Computed properties of ScCuAl4Ge2 (R-3m)

This crystal was derived from YCuAl4Ge2 (R-3m; itself a constructed crystal) by replacing Y by La, then replacing La by Sc.

The geometry is from PBEsol (420 eV cutoff) under symmetry constraints. Values from the machine-learned potential PET-OMat-S follow a separate relaxation.

Computing times, on virtual CPUs of a shared AMD EPYC server
Method | k-points | One run
PBEsol | 10×10×10 | 75 s on 1 CPU
r2SCAN | 10×10×10 | 52 s on 1 CPU
HSE06 | 8×8×8 | 96 s on 8 CPUs
PET-OMat-S | n/a | under 1 s on 1 CPU
One run is the wall time to compute the 8-atom cell from scratch, at fixed geometry with those k-points, plus any analysis of its bands, orbitals and charges, which differs between methods.

The density of states is a broadened average over interpolated bands, and can be 20% or more from the value at the Fermi level itself.

The crystal is trigonal, R-3m (No. 166, hexagonal axes), with a = 4.074 Å, c = 29.405 Å. Its sites are Al 6c (0, 0, 0.1915), 6c (0, 0, 0.4171); Cu 3b (0, 0, 1/2); Ge 6c (0, 0, 0.2818); Sc 3a (0, 0, 0).

Property | PBEsol | PET-OMat-S
Formation energy (eV/atom) | −0.322 | −0.301
Volume per atom (Å³) | 17.61 | 18.18
Bulk modulus (GPa) | 90 | 82
Density of states at E_F (states/eV per atom) | 0.20 | n/a
Shear modulus (GPa) | 56 | 46
Debye temperature from elasticity (K) | 461 | 419
Highest phonon at Γ (cm⁻¹) | 316 | 300

It has no band gap in PBEsol. It has none in HSE06 either.

At 0 K, PBEsol finds no imaginary vibration at the zone centre.